Relaxed surfaces of Ac2O3 (P-3m1)

Miller indices refer to the conventional cell with roughly a = 4.1 Å, c = 6.3 Å. A slab's termination, or an adsorbate's site, needn't be the most stable one. Unless it was free, the lattice is the bulk crystal's, which may come from another functional.

A (01-11) slab (10 Ac and 15 O atoms), relaxed in r2SCAN:
25
Lattice="4.0948 0 0 -2.0474 7.2442 0 0 0 30.0935" pbc="T T F"
O 2.047 4.1 8.012
Ac 0 5.255 8.605
O 0 0.118 9.076
Ac 2.047 1.951 9.172
O 0 3.129 9.841
O 0 5.789 10.978
Ac 2.047 7.012 11.632
O 2.047 1.738 11.792
Ac 0 3.628 12.228
O 2.047 4.81 12.938
O 0 0.371 14.076
Ac 2.047 1.54 14.801
O 0 3.472 15.047
Ac 2.047 5.404 15.293
O 0 6.573 16.018
O 2.047 2.134 17.156
Ac 0 3.316 17.866
O 2.047 5.205 18.301
Ac 0 7.176 18.461
O 0 1.155 19.115
O 0 3.815 20.253
Ac 2.047 4.992 20.921
O 0 6.825 21.018
Ac 0 1.688 21.489
O 2.047 2.843 22.081

A (0001) slab (4 Ac and 6 O atoms), relaxed in r2SCAN:
10
Lattice="4.0948 0 0 -2.0474 3.5462 0 0 0 26.6082" pbc="T T F"
O 0 2.364 8.001
Ac 2.047 1.182 8.605
O 0 0 10.164
Ac 0 2.364 11.694
O 2.047 1.182 12.39
O 0 2.364 14.218
Ac 2.047 1.182 14.914
O 0 0 16.444
Ac 0 2.364 18.003
O 2.047 1.182 18.607

A (01-12) slab (24 Ac and 36 O atoms), relaxed in r2SCAN:
60
Lattice="8.1896 0 0 0 9.4977 0 0 0 29.9515" pbc="T T F"
O 0 5.892 8.081
O 4.095 6.291 8.143
Ac 1.886 7.371 8.293
Ac 6.303 7.371 8.293
O 0 8.908 8.318
Ac 4.095 4.608 9.928
Ac 0 4.441 9.986
O 1.973 5.86 10.19
O 6.216 5.86 10.19
O 2.176 8.825 10.304
O 6.014 8.825 10.304
Ac 0 0.609 10.427
O 2.191 2.752 10.423
O 5.998 2.752 10.423
Ac 4.095 0.811 10.746
Ac 2.054 7.195 12.225
Ac 6.136 7.195 12.225
O 4.095 5.296 12.44
O 0 8.533 12.386
O 0 5.221 12.483
O 4.095 8.554 12.601
O 0 1.982 12.669
O 4.095 1.983 12.832
Ac 2.021 3.337 12.986
Ac 6.169 3.337 12.986
Ac 0 0.324 14.522
Ac 4.095 0.343 14.665
O 2.032 1.663 14.914
O 6.158 1.663 14.914
O 2.032 4.729 15.037
O 6.158 4.729 15.037
O 1.962 7.944 14.976
O 6.227 7.944 14.976
Ac 4.095 6.049 15.286
Ac 0 6.067 15.429
Ac 2.021 3.055 16.966
Ac 6.169 3.055 16.966
O 4.095 4.408 17.119
O 0 4.409 17.283
O 4.095 7.335 17.35
O 4.095 1.095 17.512
O 0 1.17 17.468
O 0 7.356 17.566
Ac 2.054 8.694 17.726
Ac 6.136 8.694 17.726
Ac 4.095 5.58 19.205
O 2.191 3.639 19.529
O 5.998 3.639 19.529
Ac 0 5.782 19.524
O 2.176 7.063 19.647
O 6.014 7.063 19.647
O 1.973 0.531 19.761
O 6.216 0.531 19.761
Ac 4.095 1.783 20.023
Ac 0 1.95 19.966
O 0 6.981 21.634
Ac 1.886 8.517 21.658
Ac 6.303 8.517 21.658
O 4.095 0.1 21.809
O 0 0.499 21.871
